Relaxed structures: R-3m SrZrN2(10-14) on F-43m ZnSe(110)

3 cells of SrZrN2(10-14) on 3 of ZnSe(110), with [20-2-1] along [1-1-2]; the film is strained by −2.3% and −3.3% in the plane and +1.4% along its normal. The learned potential PET-MAD placed the film on the substrate, for up to three pairs of terminations. DFT then relaxed up to 6 Å on each side of the interface, with the rest of the substrate held and the rest of the film rigid, and the same atoms of each slab alone.

The interface (60 N, 30 Se, 30 Sr, 30 Zn and 30 Zr atoms), relaxed in r2SCAN+rVV10:
180
Lattice="3.9914 5.6447 0 -7.9828 5.6447 0 0 0 57.6" pbc="T T F"
Se -3.995 4.356 7.096
Se -0.003 4.356 7.096
Se -3.995 10.001 7.096
Zn -2 3.236 7.729
Zn 1.991 3.236 7.729
Zn -2 8.88 7.729
Zn -3.991 5.633 9.165
Zn 0.001 5.633 9.165
Zn -3.991 11.277 9.165
Se -5.988 7.052 9.266
Se -1.996 7.052 9.266
Se 1.995 7.052 9.266
Se -3.991 4.252 11.221
Se 0 4.252 11.221
Se -3.991 9.897 11.221
Zn -1.994 2.833 11.265
Zn 1.997 2.833 11.265
Zn -1.994 8.478 11.265
Zn 0 0 13.235
Se -1.996 1.411 13.235
Zn -3.991 5.645 13.235
Zn 0 5.645 13.235
Se -5.987 7.056 13.235
Se -1.996 7.056 13.235
Zn -1.996 2.822 15.23
Zn 1.996 2.822 15.23
Se -3.991 4.234 15.23
Se 0 4.234 15.23
Zn -1.996 8.467 15.23
Se -3.991 9.878 15.23
Zn 0 0 17.226
Se -1.996 1.411 17.226
Zn -3.991 5.645 17.226
Zn 0 5.645 17.226
Se -5.987 7.056 17.226
Se -1.996 7.056 17.226
Zn -1.996 2.822 19.222
Zn 1.996 2.822 19.222
Se -3.991 4.234 19.222
Se 0 4.234 19.222
Zn -1.996 8.467 19.222
Se -3.991 9.878 19.222
Zn -0.022 5.655 21.173
Se -2.032 7.024 21.194
Se 1.991 7.023 21.18
Se -5.958 7.057 21.184
Zn -7.945 5.618 21.281
Zn -4.019 5.588 21.283
Zn -5.752 8.593 23.04
Zn -2.108 2.844 23.107
Se 0.015 4.077 23.064
Zn -2.132 8.436 23.171
Se -4.104 4.202 23.338
Se -3.903 10.072 23.393
Zn -0.11 5.878 24.545
Se -2.171 6.861 25.108
Se 1.858 7.13 25.124
Se -5.668 7.406 25.141
Zn -4.404 5.326 25.583
Zn 0.177 1.256 25.93
Sr -3.462 9.553 27.068
N -4.806 4.854 27.466
Sr -0.593 7.893 27.483
N 0.363 0.997 27.852
Sr 1.895 5.947 27.898
N -2.229 3.015 28.161
Zr -2.63 5.108 28.199
Zr -5.35 7.049 28.159
Zr -0.115 3.232 28.307
N 2.141 3.474 28.283
N -0.512 5.353 28.272
N -3.198 7.334 28.295
Sr -5.214 4.397 30.296
N -2.718 5.152 30.306
N -5.37 6.969 30.262
Sr 0.16 0.634 30.432
N -0.034 3.228 30.366
Sr -2.525 2.593 30.546
Zr 2.224 3.572 30.513
Zr -3.119 7.356 30.461
Zr -0.461 5.493 30.553
N 1.699 5.696 30.665
N -0.954 7.577 30.708
N -3.63 9.461 30.751
N 2.198 3.577 32.803
N -0.463 5.458 32.803
N -3.124 7.34 32.803
Sr -0.263 2.925 32.975
Sr -2.924 4.807 32.975
Zr 1.734 5.747 32.976
Sr -5.585 6.689 32.975
Zr -0.927 7.629 32.976
Zr -3.588 9.51 32.976
N -0.062 0.393 33.149
N -2.723 2.275 33.149
N -5.384 4.156 33.149
N 1.773 5.798 35.275
N -0.888 7.679 35.275
N -3.549 9.561 35.275
Zr -0.022 0.442 35.448
Zr -2.683 2.323 35.448
Sr 1.972 3.265 35.447
Zr -5.344 4.205 35.448
Sr -0.689 5.146 35.447
Sr -3.35 7.028 35.447
N -0.487 2.614 35.621
N -3.148 4.496 35.621
N -5.809 6.377 35.621
N 0.017 0.492 37.748
N -2.644 2.374 37.748
N -5.305 4.255 37.748
Zr -0.447 2.663 37.921
Zr -3.108 4.544 37.921
Sr 1.547 5.486 37.92
Zr -5.769 6.426 37.921
Sr -1.114 7.367 37.92
Sr -3.775 9.249 37.92
N 1.748 2.953 38.094
N -0.913 4.835 38.094
N -3.574 6.716 38.094
N -0.408 2.713 40.22
N -3.069 4.595 40.22
N -5.73 6.476 40.22
Sr -0.209 0.18 40.392
Sr -2.87 2.062 40.392
Zr 1.789 3.002 40.393
Sr -5.531 3.943 40.392
Zr -0.872 4.883 40.393
Zr -3.533 6.765 40.393
N 1.323 5.174 40.566
N -1.338 7.056 40.566
N -3.999 8.937 40.566
N 1.827 3.052 42.692
N -0.834 4.934 42.692
N -3.495 6.815 42.692
Sr -0.634 2.401 42.864
Sr -3.295 4.283 42.864
Zr 1.363 5.223 42.866
Sr -5.956 6.164 42.864
Zr -1.298 7.104 42.866
Zr -3.959 8.986 42.866
N 3.559 5.513 43.039
N 0.898 7.395 43.039
N -1.763 9.277 43.039
N 1.402 5.273 45.165
N -1.259 7.155 45.165
N -3.92 9.036 45.165
Sr 1.601 2.74 45.337
Sr -1.06 4.622 45.337
Zr 3.599 5.562 45.338
Sr -3.721 6.504 45.337
Zr 0.938 7.444 45.338
Zr -1.723 9.325 45.338
N -0.858 2.09 45.511
N -3.519 3.971 45.511
N -6.18 5.853 45.511
N 3.628 5.607 47.626
N 0.967 7.489 47.626
N -1.694 9.37 47.626
Zr -0.864 2.08 47.819
Zr -3.525 3.961 47.819
Sr 1.191 4.981 47.789
Zr -6.186 5.843 47.819
Sr -1.47 6.862 47.789
Sr -4.131 8.744 47.789
N 1.378 2.425 47.961
N -1.283 4.306 47.961
N -3.944 6.188 47.961
N -0.787 2.187 50.045
N -3.448 4.069 50.045
N -6.109 5.95 50.045
Zr 1.435 2.507 50.056
Zr -1.226 4.388 50.056
Zr -3.887 6.27 50.056
N 0.944 4.634 50.276
N -1.717 6.515 50.276
N -4.378 8.397 50.276
Sr 3.43 5.321 50.554
Sr 0.769 7.203 50.554
Sr -1.892 9.085 50.554

The strained slab of R-3m SrZrN2(10-14) alone (60 N, 30 Sr and 30 Zr atoms), relaxed in r2SCAN+rVV10:
120
Lattice="3.9914 5.6447 0 -7.9828 5.6447 0 0 0 35.84" pbc="T T F"
Sr 1.893 5.969 6.511
Sr -0.768 7.85 6.51
Sr -3.429 9.732 6.51
N 0.389 1.02 6.784
N -2.272 2.901 6.784
N -4.933 4.783 6.784
Zr -0.105 3.145 7.01
N 2.12 3.466 7.021
Zr -2.766 5.026 7.01
N -0.541 5.348 7.021
Zr -5.427 6.908 7.01
N -3.202 7.229 7.021
N -0.048 3.224 9.103
N -2.709 5.106 9.103
N -5.37 6.987 9.103
Zr 2.191 3.567 9.25
Zr -0.47 5.449 9.25
Zr -3.131 7.331 9.25
Sr 0.134 0.66 9.271
Sr -2.527 2.541 9.271
Sr -5.188 4.423 9.27
N 1.69 5.681 9.444
N -0.972 7.563 9.444
N -3.632 9.444 9.444
N 2.188 3.559 11.568
N -0.473 5.441 11.568
N -3.134 7.323 11.568
Sr -0.274 2.908 11.739
Sr -2.935 4.79 11.739
Zr 1.724 5.73 11.741
Sr -5.596 6.671 11.739
Zr -0.938 7.611 11.741
Zr -3.598 9.493 11.741
N -0.073 0.376 11.914
N -2.734 2.257 11.914
N -5.394 4.139 11.914
N 1.762 5.78 14.04
N -0.899 7.662 14.04
N -3.56 9.543 14.04
Zr -0.032 0.424 14.213
Zr -2.693 2.306 14.213
Sr 1.962 3.248 14.212
Zr -5.354 4.188 14.213
Sr -0.699 5.129 14.212
Sr -3.36 7.011 14.212
N -0.498 2.597 14.386
N -3.159 4.478 14.386
N -5.82 6.36 14.386
N 0.006 0.475 16.512
N -2.655 2.357 16.512
N -5.315 4.238 16.512
Zr -0.458 2.645 16.686
Zr -3.119 4.527 16.686
Sr 1.536 5.468 16.684
Zr -5.78 6.409 16.686
Sr -1.125 7.35 16.684
Sr -3.786 9.232 16.684
N 1.738 2.936 16.859
N -0.923 4.818 16.859
N -3.584 6.699 16.859
N -0.419 2.696 18.985
N -3.08 4.577 18.985
N -5.741 6.459 18.985
Sr -0.22 0.163 19.157
Sr -2.88 2.045 19.157
Zr 1.778 2.985 19.158
Sr -5.541 3.926 19.157
Zr -0.883 4.866 19.158
Zr -3.544 6.748 19.158
N 1.313 5.157 19.331
N -1.348 7.039 19.331
N -4.009 8.92 19.331
N 1.817 3.035 21.457
N -0.844 4.917 21.457
N -3.505 6.798 21.457
Sr -0.645 2.384 21.629
Sr -3.306 4.266 21.629
Zr 1.353 5.205 21.63
Sr -5.967 6.147 21.629
Zr -1.308 7.087 21.63
Zr -3.969 8.969 21.63
N 3.548 5.496 21.803
N 0.887 7.378 21.803
N -1.774 9.259 21.803
N 1.391 5.256 23.93
N -1.27 7.138 23.93
N -3.93 9.019 23.93
Sr 1.591 2.723 24.102
Sr -1.07 4.605 24.102
Zr 3.588 5.545 24.103
Sr -3.731 6.486 24.102
Zr 0.927 7.426 24.103
Zr -1.734 9.308 24.103
N -0.869 2.072 24.276
N -3.53 3.954 24.276
N -6.191 5.836 24.276
N 3.618 5.59 26.391
N 0.957 7.472 26.391
N -1.704 9.353 26.391
Zr -0.875 2.063 26.583
Zr -3.536 3.944 26.583
Sr 1.181 4.964 26.553
Zr -6.197 5.826 26.583
Sr -1.48 6.845 26.553
Sr -4.141 8.727 26.553
N 1.368 2.407 26.725
N -1.293 4.289 26.725
N -3.954 6.171 26.725
N -0.797 2.17 28.81
Zr 1.425 2.49 28.821
N -3.458 4.051 28.81
Zr -1.236 4.371 28.821
N -6.119 5.933 28.81
Zr -3.897 6.253 28.821
N 0.934 4.617 29.04
N -1.727 6.498 29.04
N -4.388 8.38 29.04
Sr 3.419 5.304 29.319
Sr 0.758 7.186 29.319
Sr -1.903 9.068 29.319
